Relaxed structures: P-3m1 MgAl2C2(0001) on P21/c SrNb2O6(101)

8 cells of MgAl2C2(0001) on 1 of SrNb2O6(101), with [1-100] along [010]; the film is strained by +0.0% and −4.2% in the plane and +1.0% along its normal. The learned potential PET-MAD placed the film on the substrate, for up to three pairs of terminations. DFT then relaxed up to 6 Å on each side of the interface, with the rest of the substrate held and the rest of the film rigid, and the same atoms of each slab alone.

The interface (64 Al, 64 C, 32 Mg, 24 Nb, 72 O and 12 Sr atoms), relaxed in r2SCAN+rVV10:
268
Lattice="5.5864 0 0 0 13.4617 0 0 0 56" pbc="T T F"
O 3.034 0.455 7.127
O 4.657 6.915 7.549
O 0.658 4.103 7.97
O 3.691 10.935 8.067
O 1.752 8.815 8.159
Sr 2.811 5.279 8.549
Nb 2.613 1.32 8.567
O 3.663 2.916 8.626
Nb 0.166 7.807 8.634
O 0.697 1.449 8.814
Sr 5.271 12.523 9.06
Nb 2.904 9.946 9.294
Nb 5.558 3.25 9.364
O 4.668 8.914 9.637
O 0.957 6.524 9.695
O 3.136 0.128 9.885
O 1.516 11.08 9.995
O 4.479 4.789 10.301
O 1.304 3.925 10.564
O 3.954 11.172 10.793
O 2.469 8.633 11.081
O 4.81 2.101 11.18
O 0.781 13.227 11.401
Nb 0.229 5.597 11.472
Nb 2.584 12.289 11.499
Sr 0.175 9.726 11.828
O 4.845 7.161 11.921
O 2.072 6.016 12.109
Sr 3.04 3.604 12.28
Nb 5.392 0.97 12.508
Nb 2.94 7.653 12.579
O 3.576 13.447 12.598
O 1.998 11.125 12.841
O 5.401 4.557 12.948
O 1.228 2.045 13.21
O 4.015 9.247 13.535
O 1.571 8.473 13.638
O 4.359 2.213 13.962
O 0.185 13.163 14.224
O 3.589 6.595 14.332
Nb 0.193 3.32 14.627
O 2.009 4.271 14.593
Nb 2.64 10.111 14.566
Sr 2.595 0.672 14.915
O 3.548 11.686 15.094
O 0.755 10.549 15.22
Sr 5.388 8.102 15.399
O 4.802 4.503 15.721
Nb 2.986 5.454 15.687
Nb 5.433 12.124 15.749
O 0.795 2.179 15.983
O 2.978 9.072 16.09
O 1.566 6.56 16.352
O 4.364 0.301 16.677
O 1.222 12.988 16.78
O 4.021 6.729 17.104
O 2.608 4.217 17.366
O 4.791 11.11 17.474
Nb 0.153 1.165 17.708
O 0.784 8.787 17.735
Nb 2.6 7.836 17.769
Sr 0.198 5.188 18.057
O 4.831 2.741 18.236
O 2.038 1.603 18.362
Sr 2.991 12.617 18.541
Nb 5.394 9.97 18.829
Nb 2.946 3.179 18.89
O 3.577 9.018 18.863
O 1.998 6.695 19.124
O 5.401 0.127 19.232
O 1.228 11.076 19.494
O 4.015 4.817 19.819
O 1.571 4.043 19.921
O 4.359 11.245 20.246
O 0.204 8.708 20.436
O 3.414 2.131 20.628
Nb 2.623 5.62 20.831
Nb 0.183 12.417 20.929
O 2.011 13.177 20.932
Sr 2.514 9.769 21.117
O 0.722 6.107 21.43
O 3.48 7.298 21.384
Sr 5.358 3.386 21.586
O 4.971 0.347 21.833
Nb 5.35 7.63 21.886
Nb 2.95 0.931 22.123
O 3.107 4.772 22.407
O 0.581 11.371 22.537
O 1.535 1.938 22.843
O 4.179 9.409 22.836
O 1.053 8.658 22.963
O 3.914 2.335 23.384
O 3.194 13.024 23.519
O 0.797 4.227 23.63
O 4.905 6.735 23.702
Nb 5.522 10.045 23.967
Nb 2.572 3.574 24.102
Sr 5.481 0.692 24.273
Sr 2.844 7.842 24.35
Nb 0.03 5.534 24.926
O 1.761 10.109 25.06
O 2.031 5.71 25.177
O 4.834 11.559 25.18
Nb 2.769 11.797 25.23
O 4.217 4.201 25.286
O 4.877 8.886 25.304
O 1.677 13.284 25.529
O 1.93 2.742 25.58
C 5.469 6.246 26.869
Al 1.932 6.184 27.013
Al 4.702 8.163 26.988
Al 1.809 9.699 27.045
Al 4.851 11.438 27.143
Al 4.431 4.425 27.161
C 2.832 11.5 27.221
Al 1.772 13.313 27.325
Al 1.824 2.927 27.369
C 2.761 8.012 27.547
Al 4.611 1.323 27.598
C 0.038 9.761 27.913
C 5.528 2.986 27.98
C 2.696 4.656 28.016
C 5.537 13.08 27.995
C 2.764 1.313 28.12
Mg 3.555 6.304 29.296
Mg 1.038 8.227 29.321
Mg 3.844 9.594 29.33
Mg 0.949 4.525 29.404
Mg 0.832 11.412 29.411
Mg 0.97 1.323 29.509
Mg 3.704 3.054 29.455
Mg 3.755 13.145 29.477
C 4.741 8.049 30.894
C 1.956 9.722 30.917
C 4.754 1.303 31.049
C 1.945 2.995 31.041
C 4.742 4.676 30.971
C 1.943 6.372 30.954
C 4.742 11.407 30.989
C 1.956 13.078 30.995
Al 0.048 6.368 31.378
Al 2.856 8.037 31.426
Al 0.058 9.722 31.437
Al 2.852 11.392 31.429
Al 2.86 1.315 31.475
Al 0.049 2.993 31.483
Al 2.845 4.689 31.453
Al 0.065 13.085 31.48
Al 4.75 1.31 33.206
Al 1.957 2.993 33.206
Al 4.75 4.676 33.206
Al 1.957 6.358 33.206
Al 4.75 8.041 33.206
Al 1.957 9.724 33.206
Al 4.75 11.406 33.206
Al 1.957 13.089 33.206
C 2.859 1.31 33.683
C 0.066 2.993 33.683
C 2.859 4.676 33.683
C 0.066 6.358 33.683
C 2.859 8.041 33.683
C 0.066 9.724 33.683
C 2.859 11.406 33.683
C 0.066 13.089 33.683
Mg 1.019 1.31 35.242
Mg 3.812 2.993 35.242
Mg 1.019 4.676 35.242
Mg 3.812 6.358 35.242
Mg 1.019 8.041 35.242
Mg 3.812 9.724 35.242
Mg 1.019 11.406 35.242
Mg 3.812 13.089 35.242
C 4.766 1.311 36.803
C 1.973 2.993 36.803
C 4.766 4.676 36.803
C 1.973 6.359 36.803
C 4.766 8.042 36.803
C 1.973 9.724 36.803
C 4.766 11.407 36.803
C 1.973 13.09 36.803
Al 2.875 1.311 37.279
Al 0.082 2.993 37.279
Al 2.875 4.676 37.279
Al 0.082 6.359 37.279
Al 2.875 8.042 37.279
Al 0.082 9.724 37.279
Al 2.875 11.407 37.279
Al 0.082 13.09 37.279
Al 4.75 1.31 39.026
Al 1.957 2.993 39.026
Al 4.75 4.676 39.026
Al 1.957 6.358 39.026
Al 4.75 8.041 39.026
Al 1.957 9.724 39.026
Al 4.75 11.406 39.026
Al 1.957 13.089 39.026
C 2.859 1.31 39.503
C 0.066 2.993 39.503
C 2.859 4.676 39.503
C 0.066 6.358 39.503
C 2.859 8.041 39.503
C 0.066 9.724 39.503
C 2.859 11.406 39.503
C 0.066 13.089 39.503
Mg 1.019 1.31 41.062
Mg 3.812 2.993 41.062
Mg 1.019 4.676 41.062
Mg 3.812 6.358 41.062
Mg 1.019 8.041 41.062
Mg 3.812 9.724 41.062
Mg 1.019 11.406 41.062
Mg 3.812 13.089 41.062
C 4.766 1.311 42.623
C 1.973 2.993 42.623
C 4.766 4.676 42.623
C 1.973 6.359 42.623
C 4.766 8.042 42.623
C 1.973 9.724 42.623
C 4.766 11.407 42.623
C 1.973 13.09 42.623
Al 2.875 1.311 43.099
Al 0.082 2.993 43.099
Al 2.875 4.676 43.099
Al 0.082 6.359 43.099
Al 2.875 8.042 43.099
Al 0.082 9.724 43.099
Al 2.875 11.407 43.099
Al 0.082 13.09 43.099
Al 4.777 1.311 44.853
Al 1.984 2.994 44.853
Al 4.777 4.676 44.853
Al 1.984 6.359 44.853
Al 4.777 8.042 44.853
Al 1.984 9.724 44.853
Al 4.777 11.407 44.853
Al 1.984 13.09 44.853
C 2.886 1.311 45.323
C 0.093 2.994 45.323
C 2.886 4.677 45.323
C 0.093 6.359 45.323
C 2.886 8.042 45.323
C 0.093 9.725 45.323
C 2.886 11.407 45.323
C 0.093 13.09 45.323
Mg 1.101 1.312 46.891
Mg 3.894 2.995 46.891
Mg 1.101 4.678 46.891
Mg 3.894 6.361 46.891
Mg 1.101 8.043 46.891
Mg 3.894 9.726 46.891
Mg 1.101 11.409 46.891
Mg 3.894 13.091 46.891
C 4.892 1.31 48.469
C 2.099 2.993 48.469
C 4.892 4.675 48.469
C 2.099 6.358 48.469
C 4.892 8.041 48.469
C 2.099 9.723 48.469
C 4.892 11.406 48.469
C 2.099 13.089 48.469
Al 3.007 1.31 48.924
Al 0.214 2.993 48.924
Al 3.007 4.676 48.924
Al 0.214 6.358 48.924
Al 3.007 8.041 48.924
Al 0.214 9.724 48.924
Al 3.007 11.406 48.924
Al 0.214 13.089 48.924

The strained slab of P-3m1 MgAl2C2(0001) alone (64 Al, 64 C and 32 Mg atoms), relaxed in r2SCAN+rVV10:
160
Lattice="5.5864 0 0 0 13.4617 0 0 0 34.56" pbc="T T F"
Al 4.617 1.318 6.516
Al 1.824 3.001 6.516
Al 4.617 4.683 6.516
Al 1.824 6.366 6.516
Al 4.617 8.049 6.516
Al 1.824 9.731 6.516
Al 4.617 11.414 6.516
Al 1.824 13.097 6.516
C 2.731 1.318 6.965
C 5.525 3 6.965
C 2.732 4.684 6.966
C 5.524 6.366 6.965
C 2.731 8.048 6.965
C 5.525 9.731 6.965
C 2.732 11.414 6.965
C 5.525 13.097 6.965
Mg 0.941 1.318 8.538
Mg 3.734 3.001 8.538
Mg 0.941 4.684 8.538
Mg 3.734 6.367 8.538
Mg 0.941 8.049 8.538
Mg 3.734 9.732 8.538
Mg 0.941 11.415 8.538
Mg 3.734 13.097 8.538
C 4.742 1.319 10.106
C 1.948 3.001 10.106
C 4.742 4.684 10.106
C 1.948 6.367 10.106
C 4.742 8.049 10.106
C 1.948 9.732 10.106
C 4.742 11.415 10.106
C 1.948 13.097 10.106
Al 2.849 1.319 10.579
Al 0.056 3.001 10.579
Al 2.85 4.684 10.579
Al 0.056 6.367 10.579
Al 2.849 8.049 10.579
Al 0.056 9.732 10.579
Al 2.85 11.415 10.579
Al 0.056 13.097 10.579
Al 4.748 1.319 12.334
Al 1.955 3.001 12.334
Al 4.748 4.684 12.334
Al 1.955 6.367 12.334
Al 4.748 8.049 12.334
Al 1.955 9.732 12.334
Al 4.748 11.415 12.334
Al 1.955 13.098 12.334
C 2.857 1.319 12.811
C 0.064 3.001 12.811
C 2.857 4.684 12.811
C 0.064 6.367 12.811
C 2.857 8.049 12.811
C 0.064 9.732 12.811
C 2.857 11.415 12.811
C 0.064 13.098 12.811
Mg 1.017 1.319 14.37
Mg 3.81 3.001 14.37
Mg 1.017 4.684 14.37
Mg 3.81 6.367 14.37
Mg 1.017 8.049 14.37
Mg 3.81 9.732 14.37
Mg 1.017 11.415 14.37
Mg 3.81 13.098 14.37
C 4.764 1.319 15.931
C 1.971 3.002 15.931
C 4.764 4.684 15.931
C 1.971 6.367 15.931
C 4.764 8.05 15.931
C 1.971 9.733 15.931
C 4.764 11.415 15.931
C 1.971 13.098 15.931
Al 2.873 1.319 16.407
Al 0.08 3.002 16.407
Al 2.873 4.684 16.407
Al 0.08 6.367 16.407
Al 2.873 8.05 16.407
Al 0.08 9.733 16.407
Al 2.873 11.415 16.407
Al 0.08 13.098 16.407
Al 4.748 1.319 18.154
Al 1.955 3.001 18.154
Al 4.748 4.684 18.154
Al 1.955 6.367 18.154
Al 4.748 8.049 18.154
Al 1.955 9.732 18.154
Al 4.748 11.415 18.154
Al 1.955 13.098 18.154
C 2.857 1.319 18.631
C 0.064 3.001 18.631
C 2.857 4.684 18.631
C 0.064 6.367 18.631
C 2.857 8.049 18.631
C 0.064 9.732 18.631
C 2.857 11.415 18.631
C 0.064 13.098 18.631
Mg 1.017 1.319 20.191
Mg 3.81 3.001 20.191
Mg 1.017 4.684 20.191
Mg 3.81 6.367 20.191
Mg 1.017 8.049 20.191
Mg 3.81 9.732 20.191
Mg 1.017 11.415 20.191
Mg 3.81 13.098 20.191
C 4.764 1.319 21.751
C 1.971 3.002 21.751
C 4.764 4.684 21.751
C 1.971 6.367 21.751
C 4.764 8.05 21.751
C 1.971 9.733 21.751
C 4.764 11.415 21.751
C 1.971 13.098 21.751
Al 2.873 1.319 22.227
Al 0.08 3.002 22.227
Al 2.873 4.684 22.227
Al 0.08 6.367 22.227
Al 2.873 8.05 22.227
Al 0.08 9.733 22.227
Al 2.873 11.415 22.227
Al 0.08 13.098 22.227
Al 4.775 1.319 23.981
Al 1.982 3.002 23.981
Al 4.775 4.685 23.981
Al 1.982 6.367 23.981
Al 4.775 8.05 23.981
Al 1.982 9.733 23.981
Al 4.775 11.415 23.981
Al 1.982 13.098 23.981
C 2.884 1.32 24.451
C 0.091 3.002 24.451
C 2.884 4.685 24.451
C 0.091 6.368 24.451
C 2.884 8.05 24.451
C 0.091 9.733 24.451
C 2.884 11.416 24.451
C 0.091 13.098 24.451
Mg 1.099 1.321 26.019
Mg 3.892 3.004 26.019
Mg 1.099 4.686 26.019
Mg 3.892 6.369 26.019
Mg 1.099 8.052 26.019
Mg 3.892 9.734 26.019
Mg 1.099 11.417 26.019
Mg 3.892 13.1 26.019
C 4.89 1.318 27.597
C 2.097 3.001 27.597
C 4.89 4.684 27.597
C 2.097 6.366 27.597
C 4.89 8.049 27.597
C 2.097 9.732 27.597
C 4.89 11.414 27.597
C 2.097 13.097 27.597
Al 3.006 1.319 28.053
Al 0.212 3.001 28.053
Al 3.006 4.684 28.053
Al 0.212 6.367 28.053
Al 3.006 8.049 28.053
Al 0.212 9.732 28.053
Al 3.006 11.415 28.053
Al 0.212 13.098 28.053
